Relaxed structures: amorphous Sn67In17Ge9Si7 oxide

A learned potential made each cell by melting and quenching, and DFT then relaxed it at 0 K.

A cell of the glass, with its volume free (Ge3In6O65Si2Sn23), relaxed in r2SCAN+rVV10:
99
Lattice="10.8856 0 0 0 10.8856 0 0 0 10.8856" pbc="T T T"
O 5.608 2.639 0.121
O 0.003 0.049 0.275
O 9.693 7.976 0.331
O 7.091 7.186 0.415
O 4.797 0.179 0.457
Sn 1.956 3.629 0.481
O 3.327 5.367 0.582
O 4.232 8.31 0.725
O 7.734 10.111 0.73
Sn 9.674 1.564 0.883
O 1.277 8.631 1.106
Sn 2.69 7.22 1.223
O 7.35 4.745 1.353
O 0.8 4.818 1.634
O 7.848 1.428 1.85
Sn 4.553 1.638 1.919
O 3.254 3.18 1.938
O 9.526 3.345 1.88
Sn 10.473 8.552 2.057
In 7.381 6.602 2.456
Si 10.852 3.919 2.684
O 9.646 10.253 2.737
In 4.131 4.82 2.838
Sn 7.536 10.432 2.784
O 5.638 3.085 2.947
Sn 7.639 3.315 2.875
O 0.804 2.567 3.02
O 9.476 7.076 3.006
O 5.698 0.273 3.062
O 5.403 6.354 3.054
O 2.547 6.561 3.064
O 7.039 8.553 3.278
O 3.24 1.139 3.53
O 0.68 8.814 3.772
O 3.662 9.003 3.867
O 10.33 4.605 4.046
O 7.633 5.053 4.043
O 8.695 2.284 4.247
In 5.397 7.874 4.463
Sn 2.033 2.324 4.611
O 3.233 4.056 4.698
Sn 2.276 7.865 4.741
In 4.402 10.764 4.706
Sn 10.203 6.458 4.769
Sn 10.361 10.112 4.755
O 8.287 10.563 4.775
O 0.321 0.903 5.256
O 1.084 6.515 5.534
O 3.856 6.755 5.508
Sn 9.927 2.635 5.74
O 9.809 8.416 5.693
O 6.066 0.957 5.881
O 0.904 3.291 5.904
Sn 7.169 5.118 5.969
Ge 3.772 5.087 6.058
O 5.112 9.305 6.088
O 3.258 1.202 6.239
O 6.509 7.005 6.203
O 1.721 9.376 6.2
Ge 7.588 0.12 6.333
O 5.363 4.344 6.325
O 9.033 6.023 6.377
O 8.01 3.439 6.584
O 8.964 1.074 6.97
O 7.615 9.435 7.162
Sn 4.923 1.535 7.445
O 2.916 5.237 7.544
Sn 9.152 7.822 7.473
Sn 2.221 10.693 7.525
Sn 5.92 8.35 7.65
O 10.166 3.329 7.906
O 10.784 6.903 8.342
O 0.956 1.061 8.368
O 6.67 1.275 8.415
Sn 8.381 2.506 8.376
O 4.111 10.783 8.351
O 4.43 3.016 8.616
O 7.598 7.192 8.721
O 4.297 7.796 8.715
Sn 10.856 4.959 8.786
O 9.533 9.199 8.934
O 7.071 3.85 9.195
Sn 3.397 5.952 9.324
O 6.207 9.481 9.478
O 1.719 4.53 9.579
O 2.059 9.946 9.573
Si 5.487 3.575 9.697
O 5.259 5.202 9.806
In 0.459 8.491 9.899
Ge 1.174 0.985 10.134
O 8.561 1.576 10.118
O 9.398 5.021 10.077
O 2.053 7.169 10.097
Sn 4.131 9.533 10.101
Sn 7.997 8.667 10.288
Sn 7.533 5.489 10.373
In 6.65 0.72 10.518
O 0.244 2.545 10.706
O 2.637 1.738 10.767

A cell of the glass, with its volume free (Ge3In6O67Si3Sn23), relaxed in r2SCAN+rVV10:
102
Lattice="10.816 0 0 0 10.816 0 0 0 10.816" pbc="T T T"
Ge 5.234 3.046 0.068
O 10.39 2.179 0.19
O 3.428 3.456 0.282
O 1.238 4.474 0.387
Si 2.756 5.003 0.502
Sn 2.338 9.8 0.524
In 10.352 5.536 0.59
O 8.687 9.257 0.635
O 5.453 4.776 0.765
O 5.324 7.366 0.997
O 0.458 9.2 0.954
O 4.141 10.517 0.986
O 8.235 2.421 1.445
O 5.571 2.28 1.7
O 6.73 10.543 1.727
O 2.978 5.923 1.767
Sn 6.847 6.082 1.827
O 8.721 5.337 1.914
O 1.468 1.676 2.006
O 2.554 8.706 2.23
Sn 10.265 2.156 2.28
O 0.082 6.653 2.261
Sn 4.048 7.392 2.541
Sn 5.043 0.384 2.634
Sn 8.473 9.689 2.562
Ge 7.068 2.862 2.763
O 7.491 7.924 2.832
O 0.27 3.875 2.97
O 9.526 0.481 3.076
O 6.597 4.501 3.234
O 3.209 3.932 3.398
Sn 1.05 7.944 3.404
Sn 9.96 5.374 3.619
O 5.676 6.736 3.647
O 4.931 9.126 3.627
O 8.776 3.062 3.706
O 10.092 8.948 3.7
O 6.333 1.585 3.87
Sn 2.187 2.325 3.875
O 3.508 0.681 3.958
Si 6.423 8.353 4.096
O 2.912 7.017 4.187
O 7.255 9.855 4.305
O 0.508 1.556 4.63
O 1.495 9.516 4.739
O 0.489 6.452 4.776
O 8.632 6.099 4.896
Sn 3.203 5.155 4.995
Sn 10.463 10.621 5.024
Sn 6.782 5.559 5.37
Sn 3.368 9.81 5.376
Ge 8.967 2.878 5.456
Sn 6.752 0.707 5.621
O 8.766 1.137 5.687
O 6.613 7.749 5.653
O 2.644 3.308 5.833
O 7.389 3.572 5.839
O 4.987 4.998 5.871
O 10.297 3.874 5.953
O 5.092 10.519 6.046
O 9.475 9.282 6.231
In 10.404 7.468 6.286
O 4.045 8.289 6.488
O 2.525 5.663 6.947
O 5.755 1.921 7.05
O 2.803 10.764 7.138
O 7.195 10.392 7.183
O 1.199 8.342 7.328
O 10.717 0.378 7.354
Sn 5.954 8.694 7.374
O 7.279 5.6 7.565
Sn 2.994 3.885 7.761
O 10.025 6.144 7.78
In 6.621 3.622 7.874
Sn 10.248 4.161 7.947
Sn 8.96 10.271 8.022
Sn 4.441 0.818 8.094
O 8.817 2.745 8.113
In 2.932 7.38 8.079
Sn 1.305 10.101 8.343
O 7.841 8.38 8.422
O 5.053 7.273 8.522
O 3.055 2.122 8.601
O 1.168 3.713 8.674
O 4.796 4.31 8.787
O 5.201 9.925 8.873
Sn 8.429 6.535 8.98
O 10.321 9.568 9.345
O 8.105 0.538 9.628
O 2.455 8.819 9.595
O 9.333 4.614 9.794
O 5.157 1.464 9.99
O 6.851 3.35 9.997
O 3.151 5.922 9.995
Sn 5.219 6.065 10.024
O 1.707 0.397 10.055
Sn 8.607 2.458 10.172
O 9.934 7.254 10.309
In 1.628 2.403 10.492
O 7.19 6.36 10.509
In 6.315 10.567 10.53
Si 10.075 8.817 10.775

A cell of the glass, with its volume free (Ge3In6O65Si2Sn23), relaxed in r2SCAN+rVV10:
99
Lattice="10.8997 0 0 0 10.8997 0 0 0 10.8997" pbc="T T T"
In 10.353 7.077 0.022
O 8.526 0.034 0.377
Sn 4.277 8.928 0.355
O 6.062 1.801 0.618
Ge 7.051 3.323 0.598
O 2.78 4.137 0.625
O 9.999 5.057 0.564
Sn 4.014 5.772 0.732
Sn 9.739 1.552 0.835
Sn 4.151 2.62 0.838
O 5.441 7.226 0.762
O 2.879 1.147 0.96
O 2.885 7.52 1.049
O 5.395 4.239 1.183
Sn 6.66 10.747 1.191
O 0.383 2.757 1.368
O 8.21 6.765 1.677
O 0.206 6.947 2.093
O 4.981 9.836 2.134
O 7.747 3.687 2.24
Sn 9.314 5.062 2.403
O 7.813 9.479 2.531
O 3.483 5.588 2.696
O 7.066 1.012 2.807
O 9.975 1.246 2.863
O 4.514 2.438 2.9
Sn 2.009 7.071 2.894
Si 0.207 2.531 3.02
Ge 7.974 7.743 3.237
O 10.442 3.897 3.559
O 1.558 2.149 3.734
Sn 6.365 2.701 3.844
O 6.239 7.56 3.765
O 8.802 6.097 4.003
O 3.598 7.796 3.992
Sn 8.369 10.892 3.986
Sn 5.003 9.278 4.091
Sn 4.721 5.962 4.263
O 6.273 4.636 4.407
O 9.148 8.528 4.396
Sn 3.337 1.95 4.473
O 3.722 10.836 4.502
O 1.188 6.57 4.677
O 7.933 2.045 4.897
O 6.625 10.24 5.007
O 3.383 4.612 5.099
Sn 10.152 6.895 5.324
O 1.229 9.919 5.312
O 5.055 2.257 5.472
O 9.514 0.175 5.566
O 5.329 6.419 6.119
O 4.501 9.015 6.224
O 2.414 1.468 6.336
Sn 2.105 5.394 6.362
Sn 2.902 10.296 6.351
O 10.484 2.926 6.535
In 6.86 5.026 6.454
O 8.477 6.392 6.522
O 0.129 5.422 6.593
Sn 8.827 1.798 6.694
Sn 10.75 9.895 6.729
O 10.613 7.924 6.952
Sn 6.188 10.509 6.984
O 8.161 3.669 7.377
O 2.806 6.939 7.42
O 4.436 0.328 7.565
In 4.142 2.401 7.584
O 2.375 3.775 7.581
O 7.315 1.028 7.696
Sn 1.019 2.214 7.748
O 5.442 4.082 7.686
Sn 4.902 7.479 7.734
O 6.541 8.753 7.753
O 8.947 9.598 7.801
O 10.497 0.704 7.944
Sn 9.814 4.602 7.922
O 1.722 9.692 7.902
Sn 8.35 7.683 8.083
O 6.589 6.488 8.548
Sn 1.897 8.009 9.049
O 2.276 1.503 9.148
O 0.014 3.415 9.131
O 9.314 6.109 9.092
Si 5.364 4.346 9.28
O 3.929 8.213 9.314
O 4.619 2.935 9.698
O 4.39 5.579 9.654
In 9.575 10.116 9.689
O 0.16 8.67 9.836
O 1.282 6.277 9.945
O 6.838 4.488 10.092
O 8.443 8.203 10.142
Ge 1.965 0.475 10.53
O 5.801 9.963 10.519
O 2.5 9.727 10.627
O 0.187 0.45 10.738
In 0.931 4.316 10.734
In 7.128 6.66 10.654
O 8.572 2.753 10.759

A cell of the glass, with its volume free (Ge3In6O67Si3Sn23), relaxed in r2SCAN+rVV10:
102
Lattice="10.9826 0 0 0 10.9826 0 0 0 10.9826" pbc="T T T"
O 8.931 6.664 0.146
O 8.613 3.594 0.245
O 2.727 3.614 0.487
O 1.783 6.239 0.737
O 4.079 1.026 0.891
O 0.229 2.066 0.877
Sn 2.164 1.616 1.056
Sn 5.784 2.074 1.144
Sn 9.739 5.022 1.055
O 8.184 10.109 1.22
O 10.764 9.173 1.303
Si 2.101 4.843 1.472
O 4.138 9.229 1.518
Sn 8.997 8.207 1.665
Sn 6.235 9.63 1.779
O 0.577 4.445 1.937
O 7.052 7.845 1.919
O 1.812 10.828 2.183
O 6.242 0.619 2.459
O 9.765 6.499 2.544
O 5.31 3.353 2.576
O 3.214 5.05 2.592
O 1.873 2.438 2.949
Sn 10.79 2.637 2.924
O 9.303 4.019 2.9
O 9.809 0.955 2.971
Sn 0.001 10.381 3.068
Sn 3.203 9.691 3.215
Si 4.601 4.615 3.31
O 5.537 5.922 3.458
O 9.417 9.154 3.513
O 5.437 9.364 3.722
O 1.305 8.975 3.838
O 1.075 5.929 4.217
O 3.384 7.77 4.163
O 3.665 0.334 4.254
Sn 10.134 5.369 4.274
In 5.707 0.559 4.488
Ge 1.694 7.442 4.643
Sn 5.43 7.515 4.589
O 7.442 7.346 4.698
O 4.151 4.213 4.823
O 0.699 0.536 4.943
In 2.341 1.86 4.867
O 0.072 3.445 4.884
Sn 8.496 9.066 5.236
O 6.447 2.388 5.354
O 7.413 10.707 5.397
O 9.862 7.026 5.659
O 8.82 4.606 5.78
O 9.325 1.398 6.335
O 4.887 8.426 6.34
O 10.148 9.534 6.29
Sn 5.223 3.672 6.4
O 1.539 7.768 6.381
O 3.515 2.444 6.463
Sn 8.019 6.334 6.468
O 6.093 5.707 6.646
O 5.379 0.366 6.786
Sn 10.127 3.204 6.761
Sn 0.216 0.168 6.901
Sn 7.39 1.273 6.858
O 2.335 10.897 6.944
O 7.769 8.341 6.977
In 3.023 8.943 7.323
O 0.172 4.765 7.441
Sn 10.719 7.87 7.441
In 6.131 9.458 7.728
Sn 3.76 1.035 7.843
O 0.436 1.932 7.861
O 6.408 2.738 7.92
O 4.492 4.429 8.167
O 9.191 6.647 8.208
O 0.561 9.511 8.342
O 3.659 7.3 8.402
O 7.505 10.904 8.355
O 8.947 3.014 8.504
Sn 5.346 6.188 8.632
O 4.194 10.185 8.748
Si 0.645 5.139 8.919
O 0.726 6.81 8.984
O 2.217 4.84 9.217
O 6.428 7.812 9.175
O 7.179 5.457 9.286
O 3.45 2.202 9.38
Ge 8.128 7.192 9.595
Sn 7.306 3.437 9.661
Ge 3.78 3.906 9.844
O 8.828 8.826 9.844
O 9.887 0.342 9.99
In 10.309 2.368 10.004
Sn 2.609 6.839 10.06
O 10.788 4.52 10.159
Sn 7.993 10.683 10.293
O 4.302 5.703 10.384
O 2.372 8.756 10.428
In 0.416 9.871 10.429
O 2.012 0.295 10.48
O 5.465 3.469 10.645
O 7.168 1.566 10.692
Sn 3.787 10.213 10.743
O 5.889 10.114 10.805

A cell of the glass, with its volume free (Ge3In6O65Si2Sn23), relaxed in r2SCAN+rVV10:
99
Lattice="10.9369 0 0 0 10.9369 0 0 0 10.9369" pbc="T T T"
O 0.905 7.883 0.294
In 6.952 1.423 0.438
O 9.067 1.656 0.394
O 0.743 2.178 0.354
O 8.245 6.922 0.38
Sn 10.245 3.554 0.708
Sn 10.636 0.471 0.831
Sn 2.639 1.627 1
Ge 4.716 9.881 1.034
O 0.276 5.29 1.14
O 1.499 10.545 1.097
O 8.415 4.367 1.218
O 5.979 8.393 1.298
O 3.149 6.516 1.366
O 4.308 0.621 1.515
O 5.792 5.185 1.663
Sn 1.331 6.719 2.11
O 6.738 2.454 2.259
Sn 4.789 6.924 2.268
O 3.375 3.118 2.434
O 10.335 7.507 2.413
In 8.328 6.95 2.475
O 10.118 2.854 2.631
O 9.978 10.807 2.649
O 4.257 9.147 2.746
O 1.55 1.399 2.839
Sn 5.212 3.673 2.985
Sn 8.3 3.545 3.241
O 1.552 8.397 3.286
O 8.373 8.863 3.504
O 6.345 7.187 3.571
Sn 10.456 9.001 3.715
O 8.732 5.459 3.792
O 1.546 5.684 3.808
O 4.218 5.541 3.88
Sn 10.598 1.293 4.004
Sn 2.816 9.648 4.121
Sn 2.713 2.288 4.21
O 6.659 4.059 4.292
Sn 6.581 9.049 4.44
O 0.824 10.416 4.55
O 4.717 2.486 4.573
O 8.887 2.258 4.721
Si 2.814 5.48 4.772
O 3.419 0.44 4.914
O 6.627 10.918 5.006
O 0.918 2.232 5.197
In 7.09 5.849 5.208
O 4.651 8.808 5.229
O 2.683 3.979 5.426
O 10.383 8.378 5.726
O 9.857 0.229 5.818
Sn 5.238 1.071 5.883
O 7.228 7.977 5.964
O 2.849 6.46 6.073
O 2.32 9.08 6.11
O 8.719 5.951 6.533
Sn 0.469 9.964 6.619
Sn 8.744 1.605 6.691
In 0.967 3.547 6.729
O 6.832 2.08 6.817
O 5.82 5.327 6.756
Ge 3.95 9.018 6.834
Sn 8.836 7.881 7.137
O 4.344 2.206 7.347
O 9.83 3.187 7.289
O 0.453 5.463 7.272
O 1.269 0.62 7.431
O 4.396 10.611 7.431
Sn 1.915 6.77 7.799
O 9.744 9.523 7.894
O 4.049 7.721 8.021
In 5.947 3.466 8.102
Sn 9.452 5 8.101
Sn 2.933 1.178 8.268
Sn 5.681 6.508 8.318
O 2.08 3.089 8.442
O 7.06 8.086 8.495
O 1.444 8.633 8.452
O 8.636 0.796 8.572
O 9.73 6.959 8.719
O 4.488 4.793 8.862
O 7.459 4.994 8.869
Si 9.387 10.448 9.194
Ge 2.953 4.24 9.547
O 2.07 5.758 9.521
O 10.064 4.541 9.918
O 10.861 10.656 9.9
O 2.774 0.418 10.029
O 6.377 3.054 10.227
O 5.844 6.619 10.307
Sn 1.858 9.426 10.365
O 8.641 9.633 10.379
Sn 7.031 8.446 10.504
In 10.323 6.635 10.665
O 3.41 3.112 10.763
O 3.741 8.969 10.833
Sn 6.934 4.932 10.89
O 6.16 10.46 10.928

A cell of the glass, with its volume free (Ge3In6O65Si2Sn23), relaxed in r2SCAN+rVV10:
99
Lattice="10.8419 0 0 0 10.8419 0 0 0 10.8419" pbc="T T T"
Sn 5.328 4.032 0.312
O 6.684 5.474 0.296
O 2.908 7.925 0.386
O 1.136 5.25 0.618
O 8.887 2.39 0.687
O 3.494 3.057 0.665
O 4.046 5.442 1.084
O 9.002 5.932 1.148
Sn 1.458 9.214 1.185
O 5.345 10.517 1.213
Sn 10.824 1.887 1.262
O 5.804 7.795 1.272
Ge 4.16 7.144 1.411
O 5.817 2.422 1.47
O 8.273 9.593 1.481
Sn 4.004 1.252 1.578
O 0.094 10.663 1.633
O 0.089 8.059 1.945
Sn 10.757 6.056 2.035
O 1.924 1.664 2.113
In 2.427 4.25 2.166
In 7.24 6.174 2.22
O 0.115 3.612 2.443
Sn 6.459 9.359 2.434
In 7.507 2.098 2.641
O 2.702 9.853 2.642
O 9.631 1.403 3.011
O 3.689 7.272 3.047
Sn 9.535 10.188 3.107
O 5.98 5.041 3.27
O 1.477 5.741 3.281
O 7.453 7.819 3.442
O 7.357 0.139 3.497
O 4 1.137 3.576
O 8.341 3.675 3.732
Sn 1.89 0.541 3.802
O 3.495 3.686 3.872
O 9.857 6.348 3.899
O 5.38 9.53 4.122
Sn 10.198 3.02 4.305
O 0.352 10.168 4.349
Sn 3.59 8.63 4.431
Si 4.309 2.477 4.511
O 5.935 2.543 4.515
O 1.119 2.056 4.837
Sn 6.786 4.353 4.926
O 8.83 9.442 4.866
Sn 0.741 6.156 5.109
O 1.82 7.903 5.144
Sn 8.551 7.398 5.17
O 2.818 10.36 5.287
Sn 6.868 10.136 5.498
O 9.359 1.937 5.736
O 0.083 4.333 5.672
O 4.618 7.394 5.702
O 7.764 5.755 5.85
O 3.7 2.083 6.001
O 2.409 5.319 6.083
O 10.357 7.475 6.207
Sn 0.617 9.209 6.188
O 5.152 4.724 6.432
In 1.807 3.207 6.464
Ge 3.921 6.02 6.517
O 7.261 8.391 6.517
O 5.178 9.852 6.735
O 7.335 0.656 6.814
O 7.312 3.298 6.792
Si 8.295 1.948 6.9
Sn 3.571 0.192 7.067
O 10.412 10.292 7.445
O 2.239 9.39 7.499
Sn 5.749 8.08 7.836
O 1.938 1.214 7.853
Sn 6.218 4.317 8.141
O 4.107 6.78 8.137
O 9.038 2.027 8.36
O 1.899 3.825 8.424
O 4.651 1.141 8.5
O 6.812 6.224 8.537
O 1.206 6.893 8.579
Sn 0.462 0.309 8.982
Sn 2.542 8.152 9.095
O 4.292 9.087 9.122
O 9.519 4.782 9.233
O 4.591 4.013 9.266
O 6.673 9.148 9.346
In 0.673 5.128 9.426
In 2.975 2.391 9.48
O 6.999 3.265 9.722
Ge 8.232 1.963 9.935
O 9.142 7.845 9.884
Sn 5.262 10.65 9.932
Sn 8.307 6.062 10.018
O 1.3 9.588 10.047
O 9.62 0.238 10.073
O 7.144 0.579 10.243
O 0.849 1.881 10.276
Sn 8.385 9.587 10.281
O 3.444 0.543 10.656
